Relaxed structures from a DFT study of Si on P's site in free-standing monolayer phosphorene

They can include metastable forms and reference structures, such as a clean host or a free molecule. Learned potentials proposed many of the starting structures, and made any amorphous part.

A slab (P143Si, charge +2, net moment 1 μB), relaxed in r2SCAN+rVV10:
144
Lattice="19.7268 0 0 0 27.5215 0 0 0 18" pbc="T T F"
P 1.694 25.605 7.702
P 18.033 25.605 7.703
P 0 27.009 7.694
P 4.956 25.626 7.796
P 8.229 25.619 7.821
P 11.499 25.619 7.821
P 14.772 25.626 7.797
P 3.32 27.111 7.772
P 6.598 27.098 7.801
P 9.864 27.092 7.813
P 13.129 27.099 7.802
P 16.408 27.111 7.773
P 8.218 2.78 7.934
P 11.51 2.78 7.934
P 4.929 2.766 7.965
P 14.799 2.766 7.965
P 6.567 4.238 8.041
P 9.864 4.242 8.021
P 13.16 4.238 8.04
P 8.215 20.997 8.038
P 11.513 20.997 8.038
P 0 22.488 7.989
P 3.284 22.487 7.99
P 6.573 22.466 7.963
P 9.864 22.455 7.956
P 13.155 22.466 7.963
P 16.444 22.488 7.99
P 1.646 2.724 8.066
P 18.081 2.724 8.066
P 0 4.17 8.142
P 3.27 4.214 8.101
P 16.458 4.214 8.101
P 1.64 21.03 8.071
P 4.919 21.012 8.062
P 14.809 21.012 8.063
P 18.087 21.03 8.071
P 1.643 7.28 8.218
P 4.928 7.298 8.185
P 8.217 7.314 8.164
P 11.511 7.314 8.163
P 14.799 7.298 8.185
P 18.084 7.28 8.218
P 0.001 8.742 8.213
P 3.278 8.755 8.21
P 6.568 8.771 8.195
P 9.864 8.774 8.19
P 13.16 8.771 8.194
P 16.449 8.755 8.209
P 1.644 11.877 8.215
P 4.929 11.877 8.213
P 8.218 11.882 8.213
P 11.509 11.882 8.213
P 14.798 11.877 8.213
P 18.084 11.877 8.215
P 0 13.342 8.211
P 3.286 13.345 8.211
P 6.573 13.345 8.21
P 9.864 13.344 8.21
P 13.155 13.345 8.21
P 16.441 13.345 8.211
P 1.642 16.466 8.192
P 4.926 16.46 8.189
P 8.216 16.459 8.185
P 11.512 16.459 8.185
P 14.802 16.46 8.189
P 18.085 16.467 8.192
P 0 17.931 8.184
P 3.286 17.93 8.176
P 6.571 17.923 8.163
P 9.864 17.917 8.158
P 13.156 17.924 8.163
P 16.442 17.931 8.176
Si 0 0.295 9.807
P 1.644 24.943 9.839
P 18.083 24.943 9.84
P 3.344 0.309 9.907
P 16.384 0.309 9.908
P 6.606 0.359 9.91
P 9.864 0.377 9.916
P 13.122 0.359 9.911
P 4.95 24.886 9.921
P 8.225 24.85 9.938
P 11.503 24.85 9.938
P 14.777 24.886 9.922
P 4.954 1.796 9.994
P 8.227 1.833 9.976
P 11.5 1.833 9.976
P 14.774 1.796 9.994
P 6.572 23.401 10.007
P 9.864 23.387 10.004
P 13.155 23.401 10.007
P 0.001 23.499 10.022
P 3.278 23.46 10.032
P 16.45 23.46 10.033
P 1.698 1.727 10.117
P 18.029 1.727 10.117
P 3.301 4.949 10.222
P 16.426 4.95 10.222
P 6.581 4.95 10.175
P 9.864 4.955 10.155
P 13.147 4.95 10.175
P 8.222 6.419 10.228
P 11.506 6.419 10.228
P 3.287 18.811 10.245
P 6.575 18.806 10.232
P 9.864 18.807 10.225
P 13.153 18.806 10.232
P 16.441 18.812 10.245
P 1.644 20.281 10.192
P 4.933 20.279 10.187
P 8.219 20.272 10.168
P 11.508 20.272 10.168
P 14.795 20.279 10.188
P 18.084 20.281 10.193
P 0 4.941 10.252
P 1.648 6.409 10.291
P 4.942 6.423 10.255
P 14.786 6.423 10.254
P 18.08 6.409 10.291
P 0 9.578 10.306
P 3.288 9.577 10.305
P 6.574 9.578 10.296
P 9.864 9.58 10.292
P 13.154 9.578 10.296
P 16.44 9.577 10.305
P 1.644 11.045 10.305
P 4.931 11.048 10.303
P 8.219 11.045 10.301
P 11.509 11.045 10.301
P 14.797 11.048 10.303
P 18.084 11.045 10.304
P 0 14.183 10.297
P 3.287 14.182 10.298
P 6.574 14.184 10.297
P 9.864 14.188 10.297
P 13.154 14.184 10.297
P 16.44 14.182 10.298
P 1.644 15.651 10.291
P 4.93 15.653 10.29
P 8.218 15.652 10.286
P 11.51 15.652 10.287
P 14.798 15.653 10.29
P 18.084 15.65 10.291
P 0.001 18.814 10.252

A slab (P143Si, charge +1), relaxed in r2SCAN+rVV10:
144
Lattice="19.7268 0 0 0 27.5215 0 0 0 18" pbc="T T F"
P 1.697 25.608 7.706
P 18.031 25.607 7.707
P 0 27.013 7.683
P 4.966 25.621 7.813
P 14.762 25.621 7.814
P 3.33 27.107 7.776
P 6.606 27.098 7.823
P 9.864 27.094 7.844
P 13.122 27.098 7.824
P 16.398 27.107 7.776
P 8.234 25.612 7.854
P 11.494 25.612 7.854
P 4.931 2.757 7.985
P 8.219 2.768 7.953
P 11.509 2.768 7.954
P 14.797 2.757 7.985
P 9.864 4.239 8.03
P 0.001 22.497 8.038
P 3.283 22.496 8.039
P 6.575 22.469 8.006
P 9.864 22.461 7.998
P 13.153 22.469 8.006
P 16.445 22.496 8.04
P 1.644 2.705 8.092
P 18.083 2.705 8.092
P 3.265 4.196 8.125
P 6.57 4.233 8.054
P 13.158 4.233 8.054
P 16.463 4.196 8.125
P 1.64 21.042 8.127
P 4.916 21.02 8.116
P 8.216 20.994 8.082
P 11.512 20.994 8.082
P 14.812 21.02 8.116
P 18.088 21.042 8.127
P 0 4.15 8.166
P 1.644 7.268 8.23
P 4.929 7.287 8.193
P 8.219 7.304 8.165
P 11.509 7.304 8.165
P 14.798 7.287 8.193
P 18.084 7.269 8.23
P 0.001 8.73 8.216
P 3.278 8.743 8.212
P 16.449 8.743 8.212
P 6.568 8.765 8.194
P 9.864 8.773 8.189
P 13.159 8.765 8.194
P 1.645 11.882 8.22
P 4.931 11.882 8.217
P 8.22 11.884 8.214
P 11.508 11.884 8.214
P 14.796 11.882 8.217
P 18.083 11.882 8.22
P 0.001 13.346 8.224
P 3.287 13.349 8.223
P 16.44 13.349 8.224
P 6.574 13.353 8.221
P 9.864 13.354 8.219
P 13.153 13.353 8.221
P 1.642 16.482 8.227
P 4.926 16.473 8.223
P 8.217 16.467 8.215
P 11.511 16.467 8.215
P 14.802 16.473 8.223
P 18.085 16.482 8.228
P 0.001 17.945 8.233
P 3.287 17.944 8.224
P 6.573 17.937 8.206
P 9.864 17.933 8.197
P 13.155 17.937 8.206
P 16.441 17.944 8.224
Si 0.001 0.246 9.817
P 1.643 24.975 9.85
P 3.349 0.299 9.91
P 16.379 0.298 9.911
P 6.609 0.356 9.932
P 9.864 0.374 9.946
P 13.118 0.355 9.932
P 4.958 24.902 9.944
P 14.77 24.902 9.944
P 18.085 24.976 9.85
P 4.954 1.79 10.013
P 8.228 1.838 9.996
P 11.5 1.838 9.996
P 14.773 1.789 10.013
P 6.573 23.407 10.045
P 9.864 23.387 10.043
P 13.155 23.407 10.045
P 8.227 24.859 9.974
P 11.501 24.859 9.975
P 1.69 1.692 10.138
P 18.038 1.692 10.138
P 0.001 23.536 10.06
P 3.275 23.491 10.073
P 16.453 23.492 10.073
P 3.303 4.947 10.239
P 6.585 4.947 10.185
P 9.864 4.949 10.163
P 13.142 4.947 10.186
P 16.424 4.947 10.239
P 8.225 6.423 10.232
P 11.503 6.423 10.232
P 1.644 20.287 10.246
P 4.936 20.284 10.238
P 8.222 20.279 10.213
P 11.506 20.279 10.213
P 14.792 20.284 10.238
P 18.084 20.287 10.246
P 0 4.936 10.27
P 1.648 6.404 10.303
P 4.945 6.42 10.264
P 14.783 6.421 10.264
P 18.08 6.404 10.303
P 0.001 9.574 10.305
P 3.289 9.575 10.303
P 6.576 9.572 10.292
P 9.864 9.573 10.288
P 13.151 9.573 10.292
P 16.438 9.575 10.303
P 1.644 11.04 10.304
P 4.933 11.044 10.302
P 8.22 11.045 10.299
P 11.508 11.045 10.299
P 14.795 11.044 10.302
P 18.084 11.04 10.304
P 0.001 14.178 10.312
P 3.289 14.177 10.313
P 6.577 14.177 10.311
P 9.864 14.179 10.309
P 13.151 14.177 10.311
P 16.439 14.177 10.313
P 1.644 15.644 10.317
P 4.932 15.648 10.315
P 14.796 15.648 10.315
P 18.083 15.644 10.317
P 8.219 15.651 10.31
P 11.509 15.651 10.31
P 0.001 18.821 10.303
P 3.288 18.818 10.295
P 6.578 18.808 10.277
P 9.864 18.805 10.267
P 13.15 18.808 10.277
P 16.44 18.818 10.295

A slab (P143Si, charge +1), relaxed in r2SCAN+rVV10:
144
Lattice="19.7268 0 0 0 27.5215 0 0 0 18" pbc="T T F"
P 18.296 2.696 7.294
P 1.751 2.922 7.274
P 0.043 4.323 7.314
P 4.973 2.779 7.432
P 3.422 4.35 7.383
P 19.581 27.01 7.368
P 8.264 2.707 7.544
P 6.651 4.203 7.504
P 1.686 7.341 7.535
P 4.992 7.351 7.537
P 3.2 27.113 7.497
P 11.552 2.643 7.625
P 13.252 4.056 7.63
P 9.938 4.15 7.563
P 14.851 7.25 7.608
P 8.272 7.314 7.565
P 11.563 7.266 7.604
P 18.103 7.3 7.576
P 13.212 8.723 7.63
P 0.014 8.772 7.583
P 3.332 8.807 7.568
P 6.643 8.808 7.582
P 9.934 8.758 7.607
P 16.458 8.753 7.613
P 1.655 11.885 7.617
P 4.951 11.885 7.613
P 8.245 11.881 7.622
P 11.53 11.876 7.629
P 14.807 11.878 7.637
P 18.091 11.882 7.629
P 0.007 13.346 7.623
P 3.301 13.349 7.617
P 6.598 13.35 7.62
P 9.888 13.349 7.627
P 13.167 13.349 7.634
P 16.447 13.346 7.633
P 1.629 16.483 7.631
P 4.918 16.477 7.626
P 8.205 16.475 7.629
P 11.493 16.479 7.633
P 14.782 16.483 7.638
P 18.068 16.485 7.636
P 3.273 17.946 7.639
P 6.56 17.946 7.633
P 9.845 17.947 7.636
P 19.712 17.947 7.647
P 13.135 17.95 7.644
P 11.456 21.047 7.648
P 8.166 21.071 7.649
P 9.818 22.529 7.648
P 8.167 25.644 7.618
P 1.551 25.662 7.626
P 4.862 25.652 7.591
P 6.518 27.114 7.556
P 9.818 27.107 7.634
P 14.88 2.546 7.731
P 16.547 3.98 7.658
P 16.423 17.951 7.65
P 1.6 21.087 7.672
P 4.876 21.089 7.661
P 14.764 21.063 7.681
P 18.047 21.083 7.684
P 6.525 22.548 7.653
P 13.103 22.517 7.659
P 16.397 22.539 7.703
P 19.685 22.545 7.701
P 3.234 22.556 7.675
P 11.46 25.637 7.665
P 14.728 25.626 7.687
P 17.98 25.56 7.665
P 13.1 27.106 7.7
P 16.398 27.082 7.78
Si 19.252 1.222 8.893
P 1.578 2.128 9.35
P 3.127 0.554 9.519
P 4.844 1.96 9.525
P 0.064 4.969 9.478
P 3.357 5.014 9.521
P 6.48 0.479 9.618
P 8.164 1.917 9.644
P 6.616 5.006 9.605
P 1.691 6.447 9.596
P 18.147 6.411 9.648
P 4.987 6.49 9.612
P 8.272 6.457 9.643
P 9.793 0.427 9.716
P 11.464 1.881 9.731
P 13.212 4.927 9.696
P 16.545 4.9 9.705
P 9.905 4.973 9.653
P 11.573 6.416 9.685
P 14.884 6.364 9.686
P 0.027 9.574 9.686
P 3.319 9.579 9.677
P 6.614 9.584 9.687
P 9.899 9.57 9.703
P 13.187 9.56 9.719
P 16.464 9.571 9.71
P 1.668 11.041 9.699
P 4.962 11.048 9.699
P 11.545 11.035 9.716
P 14.821 11.039 9.724
P 18.107 11.035 9.713
P 8.26 11.05 9.709
P 0 14.177 9.716
P 3.29 14.173 9.711
P 6.578 14.171 9.713
P 9.867 14.175 9.718
P 13.15 14.178 9.725
P 16.438 14.179 9.724
P 1.644 15.638 9.715
P 4.933 15.639 9.712
P 8.219 15.643 9.717
P 11.505 15.649 9.722
P 14.793 15.646 9.725
P 18.082 15.642 9.721
P 3.264 18.763 9.734
P 6.544 18.767 9.727
P 9.826 18.762 9.731
P 13.116 18.758 9.741
P 16.412 18.76 9.749
P 19.703 18.763 9.744
P 4.9 20.237 9.743
P 8.184 20.236 9.736
P 11.47 20.23 9.74
P 13.086 23.323 9.748
P 6.508 23.396 9.734
P 9.793 23.359 9.737
P 8.163 24.849 9.719
P 1.576 24.893 9.743
P 4.877 24.886 9.704
P 13.093 0.395 9.799
P 14.819 1.787 9.844
P 1.62 20.225 9.756
P 14.761 20.224 9.766
P 18.056 20.225 9.768
P 3.228 23.428 9.753
P 16.388 23.361 9.799
P 19.699 23.384 9.795
P 11.451 24.809 9.754
P 14.715 24.803 9.782
P 18.045 24.833 9.782
P 16.292 0.116 9.953
P 18.153 0.901 10.726

A slab (P143Si, net moment 1 μB), relaxed in r2SCAN+rVV10:
144
Lattice="19.7268 0 0 0 27.5215 0 0 0 18" pbc="T T F"
P 1.682 25.608 7.847
P 18.047 25.608 7.847
P 0.001 27.028 7.849
P 8.22 2.741 7.934
P 11.507 2.74 7.935
P 9.864 22.491 7.949
P 4.942 25.633 7.898
P 8.226 25.621 7.894
P 11.503 25.621 7.895
P 14.785 25.634 7.898
P 3.303 27.111 7.899
P 6.59 27.098 7.887
P 9.864 27.096 7.888
P 13.137 27.1 7.889
P 16.425 27.111 7.899
P 4.933 2.735 7.961
P 14.796 2.735 7.961
P 3.281 4.198 8.02
P 6.572 4.207 7.982
P 9.864 4.211 7.965
P 13.155 4.206 7.982
P 16.447 4.199 8.019
P 4.932 7.301 8.043
P 8.219 7.31 8.025
P 11.509 7.31 8.025
P 14.796 7.301 8.042
P 6.572 8.776 8.042
P 9.864 8.778 8.038
P 13.155 8.776 8.042
P 9.864 13.352 8.049
P 1.643 16.464 8.047
P 4.928 16.462 8.043
P 8.218 16.459 8.039
P 11.51 16.459 8.039
P 14.799 16.462 8.044
P 18.085 16.464 8.047
P 0 17.934 8.043
P 3.286 17.933 8.039
P 6.574 17.929 8.031
P 9.864 17.927 8.027
P 13.154 17.929 8.031
P 16.441 17.933 8.039
P 1.642 21.045 8.004
P 4.927 21.032 7.996
P 8.218 21.024 7.981
P 11.51 21.024 7.98
P 14.802 21.033 7.997
P 18.086 21.045 8.004
P 0 22.513 7.979
P 3.288 22.507 7.977
P 6.575 22.497 7.955
P 13.153 22.496 7.955
P 16.439 22.508 7.976
P 1.654 2.705 8.063
P 18.073 2.706 8.059
P 0.001 4.155 8.07
P 1.642 7.285 8.068
P 18.085 7.285 8.068
P 0 8.754 8.063
P 3.281 8.76 8.058
P 16.447 8.76 8.058
P 1.644 11.878 8.059
P 4.93 11.88 8.054
P 8.219 11.883 8.05
P 11.508 11.883 8.05
P 14.797 11.88 8.054
P 18.084 11.878 8.059
P 0 13.347 8.058
P 3.286 13.348 8.056
P 16.442 13.348 8.055
P 6.573 13.35 8.051
P 13.154 13.35 8.051
Si 0.001 0.379 9.942
P 3.336 0.366 10.013
P 6.604 0.39 9.979
P 9.863 0.397 9.979
P 13.124 0.391 9.981
P 16.392 0.367 10.013
P 4.961 1.842 10.021
P 14.767 1.843 10.021
P 8.23 1.866 10.002
P 11.496 1.866 10.003
P 0 23.411 10.044
P 3.288 23.386 10.048
P 6.578 23.361 10.026
P 9.864 23.353 10.021
P 13.15 23.361 10.026
P 16.44 23.387 10.047
P 4.945 24.839 10.001
P 8.225 24.824 9.996
P 11.503 24.824 9.996
P 14.783 24.839 10.001
P 1.65 24.87 9.961
P 18.078 24.871 9.961
P 1.71 1.828 10.14
P 18.019 1.828 10.137
P 3.303 4.989 10.118
P 6.583 4.988 10.089
P 9.864 4.988 10.073
P 13.145 4.987 10.089
P 16.425 4.988 10.118
P 4.943 6.463 10.124
P 8.223 6.46 10.104
P 11.504 6.459 10.104
P 14.785 6.462 10.124
P 3.289 9.584 10.147
P 6.577 9.586 10.136
P 9.864 9.587 10.133
P 13.15 9.586 10.136
P 16.439 9.584 10.146
P 1.645 11.053 10.149
P 4.932 11.055 10.143
P 8.22 11.058 10.139
P 11.507 11.058 10.139
P 14.795 11.055 10.143
P 18.083 11.053 10.149
P 0 14.177 10.144
P 3.288 14.177 10.143
P 6.576 14.178 10.139
P 9.864 14.178 10.137
P 13.152 14.178 10.139
P 16.44 14.177 10.143
P 1.644 15.647 10.139
P 4.932 15.648 10.136
P 8.22 15.648 10.132
P 11.508 15.648 10.133
P 14.796 15.648 10.136
P 18.083 15.647 10.139
P 0 18.777 10.125
P 3.288 18.777 10.121
P 6.577 18.771 10.112
P 9.864 18.771 10.107
P 13.151 18.771 10.112
P 16.44 18.777 10.12
P 1.644 20.248 10.104
P 4.935 20.244 10.098
P 8.221 20.242 10.086
P 11.507 20.242 10.086
P 14.793 20.244 10.099
P 18.084 20.248 10.104
P 0 4.979 10.153
P 1.648 6.45 10.153
P 18.079 6.45 10.153
P 0 9.584 10.15

A slab (P143Si, net moment 1 μB), relaxed in r2SCAN+rVV10:
144
Lattice="19.7268 0 0 0 27.5215 0 0 0 18" pbc="T T F"
P 1.753 2.934 7.325
P 18.319 2.702 7.355
P 0.055 4.345 7.366
P 3.422 4.362 7.446
P 19.594 27.015 7.355
P 4.976 2.791 7.474
P 3.201 27.116 7.486
P 8.267 2.721 7.586
P 6.653 4.218 7.568
P 9.94 4.165 7.635
P 1.69 7.342 7.618
P 4.995 7.353 7.621
P 1.563 25.642 7.596
P 8.166 25.642 7.609
P 11.456 25.635 7.649
P 17.976 25.556 7.615
P 4.863 25.651 7.573
P 6.518 27.115 7.551
P 9.814 27.108 7.63
P 11.553 2.656 7.678
P 16.556 3.977 7.748
P 13.265 4.057 7.713
P 14.857 7.247 7.692
P 8.275 7.312 7.653
P 11.567 7.265 7.693
P 18.102 7.3 7.655
P 13.217 8.719 7.718
P 0.016 8.776 7.663
P 3.335 8.812 7.653
P 6.648 8.808 7.667
P 9.938 8.755 7.694
P 16.458 8.758 7.696
P 1.659 11.885 7.709
P 4.954 11.886 7.711
P 8.248 11.883 7.719
P 11.534 11.877 7.725
P 14.811 11.879 7.73
P 18.095 11.882 7.719
P 9.891 13.349 7.73
P 16.451 13.35 7.731
P 0.011 13.351 7.721
P 3.304 13.352 7.718
P 6.6 13.351 7.723
P 13.171 13.35 7.734
P 1.633 16.465 7.727
P 4.921 16.463 7.724
P 8.208 16.465 7.726
P 11.497 16.468 7.73
P 14.786 16.468 7.734
P 18.072 16.467 7.732
P 3.276 17.933 7.72
P 6.561 17.933 7.717
P 9.85 17.935 7.721
P 13.14 17.937 7.727
P 16.428 17.937 7.729
P 19.715 17.935 7.724
P 1.608 21.05 7.698
P 11.463 21.036 7.687
P 14.764 21.042 7.71
P 18.048 21.048 7.711
P 4.881 21.063 7.694
P 8.17 21.051 7.686
P 3.236 22.532 7.672
P 6.528 22.526 7.664
P 9.82 22.512 7.664
P 13.11 22.503 7.674
P 16.402 22.515 7.699
P 19.691 22.515 7.68
P 14.729 25.643 7.665
P 13.091 27.113 7.692
P 16.403 27.09 7.75
P 14.885 2.542 7.801
Si 19.303 1.176 8.883
P 1.588 2.109 9.396
P 3.136 0.527 9.516
P 0.066 4.961 9.536
P 6.477 0.456 9.62
P 4.845 1.941 9.554
P 3.359 5.011 9.588
P 9.782 0.404 9.722
P 8.157 1.894 9.67
P 6.616 4.999 9.677
P 9.906 4.966 9.731
P 1.691 6.446 9.673
P 18.155 6.414 9.722
P 4.989 6.487 9.689
P 8.272 6.452 9.728
P 3.227 23.424 9.74
P 6.504 23.401 9.732
P 9.795 23.365 9.741
P 11.45 24.818 9.74
P 18.054 24.842 9.737
P 1.576 24.897 9.715
P 4.871 24.887 9.687
P 8.161 24.85 9.71
P 13.06 0.354 9.803
P 11.45 1.855 9.769
P 13.218 4.926 9.779
P 16.555 4.893 9.795
P 11.575 6.41 9.768
P 14.893 6.362 9.768
P 0.029 9.564 9.768
P 3.321 9.574 9.762
P 6.616 9.578 9.774
P 9.904 9.564 9.79
P 13.193 9.555 9.806
P 16.468 9.565 9.793
P 1.669 11.038 9.788
P 4.965 11.045 9.792
P 8.264 11.043 9.801
P 11.55 11.028 9.807
P 14.825 11.036 9.814
P 18.111 11.034 9.799
P 0.004 14.169 9.814
P 3.292 14.168 9.81
P 6.582 14.169 9.814
P 9.87 14.174 9.819
P 13.155 14.176 9.823
P 16.443 14.173 9.822
P 1.647 15.638 9.816
P 4.935 15.638 9.813
P 8.222 15.642 9.816
P 11.51 15.647 9.821
P 14.798 15.645 9.824
P 18.087 15.641 9.821
P 3.266 18.774 9.803
P 6.546 18.779 9.798
P 9.831 18.776 9.803
P 13.122 18.773 9.811
P 16.417 18.772 9.816
P 19.707 18.772 9.809
P 1.621 20.243 9.796
P 8.187 20.249 9.785
P 11.476 20.244 9.788
P 14.768 20.241 9.806
P 18.061 20.241 9.808
P 4.902 20.251 9.79
P 13.092 23.343 9.752
P 16.398 23.367 9.78
P 19.7 23.379 9.757
P 14.731 24.813 9.753
P 16.301 0.146 9.917
P 14.774 1.745 9.903
P 18.03 1.168 10.675

A slab (P143Si, charge +1), relaxed in HSE06:
144
Lattice="19.7035 0 0 0 27.4992 0 0 0 18" pbc="T T F"
P 0 26.969 7.606
P 1.714 25.581 7.669
P 17.99 25.581 7.669
P 4.975 25.6 7.846
P 14.729 25.6 7.847
P 3.341 27.091 7.78
P 16.363 27.091 7.781
P 8.23 25.59 7.922
P 11.474 25.589 7.923
P 6.611 27.081 7.882
P 9.852 27.075 7.919
P 13.093 27.081 7.882
P 8.209 2.758 8.046
P 11.495 2.758 8.046
P 4.924 2.735 8.078
P 14.779 2.735 8.078
P 9.852 4.229 8.13
P 0 22.496 8.1
P 3.273 22.508 8.121
P 6.567 22.465 8.085
P 9.852 22.451 8.079
P 13.137 22.465 8.086
P 16.43 22.508 8.121
P 1.634 2.671 8.185
P 18.069 2.671 8.185
P 3.254 4.162 8.23
P 6.557 4.217 8.153
P 13.147 4.217 8.153
P 16.45 4.162 8.23
P 1.64 21.046 8.199
P 4.902 21.027 8.199
P 8.204 20.986 8.163
P 11.5 20.986 8.164
P 14.802 21.028 8.199
P 18.064 21.046 8.2
P 0 4.122 8.266
P 1.642 7.246 8.326
P 18.062 7.246 8.326
P 4.921 7.265 8.294
P 8.208 7.282 8.273
P 11.496 7.282 8.273
P 14.783 7.265 8.294
P 0 8.71 8.311
P 3.273 8.723 8.309
P 6.559 8.742 8.298
P 13.145 8.742 8.298
P 16.43 8.723 8.309
P 9.852 8.75 8.296
P 1.643 11.866 8.308
P 4.927 11.867 8.313
P 8.21 11.869 8.317
P 11.494 11.869 8.318
P 14.777 11.867 8.313
P 18.061 11.866 8.308
P 0 13.333 8.306
P 3.284 13.335 8.31
P 6.568 13.338 8.317
P 9.852 13.339 8.32
P 13.136 13.338 8.317
P 16.42 13.335 8.31
P 1.641 16.475 8.299
P 4.921 16.468 8.304
P 8.207 16.463 8.306
P 11.497 16.463 8.306
P 14.783 16.468 8.305
P 18.063 16.475 8.3
P 0 17.941 8.301
P 3.283 17.94 8.298
P 6.564 17.933 8.289
P 9.852 17.928 8.287
P 13.14 17.933 8.29
P 16.421 17.94 8.299
Si 0 0.21 9.73
P 1.626 25.018 9.814
P 18.078 25.018 9.814
P 3.352 0.238 9.923
P 16.352 0.238 9.923
P 6.607 0.328 9.989
P 13.097 0.328 9.99
P 9.852 0.36 10.015
P 4.956 24.917 9.977
P 8.218 24.852 10.036
P 11.485 24.852 10.036
P 14.748 24.917 9.977
P 4.94 1.746 10.081
P 14.764 1.746 10.081
P 8.215 1.821 10.072
P 11.489 1.821 10.072
P 6.557 23.409 10.106
P 9.852 23.376 10.11
P 13.147 23.409 10.106
P 3.254 23.535 10.129
P 16.45 23.535 10.129
P 0 23.578 10.086
P 1.687 1.613 10.208
P 18.017 1.613 10.208
P 3.294 4.92 10.33
P 6.574 4.923 10.274
P 9.852 4.928 10.254
P 13.13 4.923 10.274
P 16.41 4.92 10.33
P 8.212 6.399 10.326
P 11.492 6.399 10.327
P 6.565 18.808 10.347
P 9.852 18.805 10.343
P 13.139 18.808 10.347
P 1.639 20.286 10.303
P 4.924 20.284 10.306
P 8.209 20.278 10.283
P 11.495 20.278 10.283
P 14.78 20.284 10.307
P 18.065 20.286 10.304
P 0 4.913 10.356
P 1.644 6.383 10.388
P 4.934 6.395 10.352
P 14.77 6.395 10.352
P 18.06 6.383 10.389
P 0 9.56 10.382
P 3.282 9.56 10.384
P 6.565 9.557 10.38
P 9.852 9.557 10.38
P 13.139 9.557 10.38
P 16.422 9.56 10.384
P 1.641 11.028 10.381
P 4.925 11.03 10.386
P 8.208 11.028 10.389
P 11.495 11.028 10.389
P 14.779 11.03 10.386
P 18.063 11.028 10.381
P 0 14.173 10.377
P 3.282 14.173 10.383
P 6.566 14.174 10.391
P 9.852 14.177 10.394
P 13.138 14.174 10.391
P 16.422 14.173 10.383
P 1.641 15.642 10.376
P 4.923 15.644 10.383
P 8.207 15.647 10.387
P 11.496 15.647 10.387
P 14.781 15.644 10.384
P 18.063 15.642 10.377
P 0 18.817 10.359
P 3.28 18.816 10.356
P 16.424 18.816 10.357

A slab (P143Si, net moment 1 μB), relaxed in HSE06:
144
Lattice="19.7035 0 0 0 27.4992 0 0 0 18" pbc="T T F"
P 1.684 25.586 7.807
P 18.021 25.586 7.807
P 0 27.002 7.802
P 0 22.491 7.942
P 3.284 22.486 7.943
P 6.567 22.475 7.921
P 9.852 22.47 7.915
P 13.137 22.474 7.92
P 16.42 22.486 7.942
P 4.937 25.617 7.867
P 8.216 25.605 7.868
P 11.488 25.605 7.867
P 14.767 25.617 7.866
P 3.299 27.094 7.873
P 6.583 27.083 7.869
P 9.852 27.079 7.871
P 13.121 27.083 7.869
P 16.405 27.094 7.872
P 4.927 2.741 7.975
P 8.21 2.749 7.951
P 11.493 2.749 7.95
P 14.777 2.742 7.975
P 3.278 4.205 8.049
P 6.565 4.213 8.015
P 9.852 4.218 7.999
P 13.139 4.213 8.015
P 16.426 4.205 8.049
P 0 17.904 8.037
P 3.282 17.904 8.035
P 6.566 17.9 8.029
P 9.852 17.899 8.025
P 13.138 17.9 8.028
P 16.421 17.904 8.034
P 1.64 21.023 7.971
P 4.92 21.011 7.966
P 8.208 21.002 7.951
P 11.496 21.002 7.951
P 14.784 21.011 7.965
P 18.064 21.023 7.971
P 1.654 2.712 8.074
P 18.05 2.712 8.073
P 0 4.161 8.096
P 1.641 7.282 8.119
P 4.926 7.297 8.099
P 8.209 7.305 8.085
P 11.495 7.305 8.085
P 14.777 7.297 8.098
P 18.064 7.282 8.119
P 0 8.751 8.121
P 3.278 8.756 8.118
P 6.565 8.77 8.107
P 9.852 8.772 8.104
P 13.139 8.77 8.106
P 16.426 8.756 8.117
P 1.642 11.861 8.117
P 4.925 11.862 8.114
P 8.209 11.864 8.112
P 11.494 11.865 8.111
P 14.779 11.862 8.113
P 18.062 11.861 8.116
P 0 13.329 8.106
P 3.282 13.33 8.105
P 6.566 13.331 8.103
P 9.852 13.332 8.101
P 13.138 13.331 8.102
P 16.422 13.33 8.104
P 1.641 16.435 8.061
P 4.923 16.434 8.059
P 8.208 16.431 8.056
P 11.495 16.431 8.055
P 14.781 16.434 8.059
P 18.063 16.435 8.061
Si 0 0.378 9.885
P 1.646 24.849 9.909
P 18.057 24.849 9.908
P 3.332 0.348 9.983
P 16.372 0.348 9.982
P 6.596 0.376 9.957
P 9.852 0.384 9.957
P 13.108 0.376 9.957
P 4.953 1.826 10.012
P 14.751 1.826 10.012
P 8.22 1.851 9.995
P 11.484 1.851 9.995
P 8.21 20.234 10.049
P 11.494 20.234 10.049
P 6.569 23.339 9.979
P 9.852 23.331 9.975
P 13.135 23.339 9.978
P 0 23.389 9.992
P 3.282 23.365 10
P 16.422 23.365 9.999
P 4.939 24.817 9.955
P 8.214 24.801 9.954
P 11.49 24.801 9.953
P 14.766 24.817 9.954
P 1.714 1.815 10.129
P 17.99 1.815 10.128
P 3.297 4.974 10.143
P 6.574 4.972 10.117
P 9.852 4.972 10.103
P 13.13 4.972 10.117
P 16.407 4.974 10.143
P 8.213 6.443 10.146
P 11.491 6.443 10.146
P 8.21 15.646 10.147
P 11.494 15.646 10.147
P 14.778 15.646 10.149
P 0 18.769 10.097
P 3.283 18.769 10.094
P 6.569 18.765 10.088
P 9.852 18.765 10.084
P 13.135 18.765 10.088
P 16.42 18.769 10.093
P 1.641 20.238 10.063
P 4.928 20.236 10.06
P 14.776 20.236 10.059
P 18.062 20.239 10.063
P 0 4.967 10.175
P 1.647 6.437 10.187
P 4.936 6.446 10.164
P 14.768 6.447 10.163
P 18.057 6.437 10.187
P 0 9.575 10.198
P 3.284 9.575 10.196
P 6.569 9.577 10.189
P 9.852 9.578 10.187
P 13.135 9.577 10.188
P 16.419 9.575 10.195
P 1.642 11.045 10.197
P 4.926 11.046 10.194
P 8.21 11.048 10.191
P 11.494 11.048 10.19
P 14.778 11.046 10.192
P 18.062 11.045 10.196
P 0 14.176 10.173
P 3.284 14.176 10.172
P 6.568 14.176 10.17
P 9.852 14.177 10.169
P 13.136 14.176 10.17
P 16.42 14.176 10.172
P 1.642 15.645 10.152
P 4.925 15.646 10.15
P 18.062 15.645 10.151
